Relaxed surfaces of Cs2Y3Se6Li (P321)

Miller indices refer to the conventional cell with roughly a = 7.3 Å, c = 16.9 Å. A slab's termination, or an adsorbate's site, needn't be the most stable one. Unless it was free, the lattice is the bulk crystal's, which may come from another functional.

A (0001) slab (8 Cs, 4 Li, 24 Se and 12 Y atoms), relaxed in r2SCAN+rVV10:
48
Lattice="7.2153 0 0 0 12.4972 0 0 0 33.028" pbc="T T F"
Cs 7.202 0.014 8.337
Li 0.002 8.276 9.928
Li 3.603 2.133 10.004
Se 4.766 0.051 10.737
Se 4.866 8.342 10.74
Se 1.174 10.371 10.729
Se 1.243 2.079 10.753
Se 4.799 4.124 10.762
Se 1.192 6.275 10.753
Y 2.401 4.221 12.326
Y 6.011 6.229 12.309
Y 2.45 8.307 12.303
Y 5.992 10.403 12.345
Y 6.021 2.109 12.364
Y 2.382 12.47 12.362
Se 3.594 2.077 13.909
Se 0.009 4.168 13.921
Se 3.618 6.255 13.918
Se 0.016 8.336 13.901
Se 3.601 10.411 13.907
Se 7.206 12.491 13.914
Cs 1.199 2.085 16.519
Cs 4.807 4.164 16.509
Cs 1.198 6.257 16.507
Cs 4.821 8.339 16.51
Cs 1.213 10.407 16.518
Cs 4.805 12.489 16.521
Se 3.616 2.08 19.107
Se 7.201 4.172 19.119
Se 3.598 6.255 19.114
Se 7.208 8.335 19.122
Se 3.624 10.409 19.127
Se 0.011 12.491 19.11
Y 2.404 0.02 20.719
Y 6.009 2.027 20.702
Y 2.414 4.14 20.664
Y 5.989 6.276 20.666
Y 2.385 8.343 20.683
Y 6.058 10.439 20.725
Se 1.192 2.124 22.266
Se 4.851 4.17 22.275
Se 1.158 6.198 22.291
Se 4.781 8.375 22.299
Se 1.259 10.404 22.288
Se 4.8 12.471 22.275
Li 7.211 4.116 23.024
Li 3.61 10.47 23.1
Cs 3.594 6.234 24.691
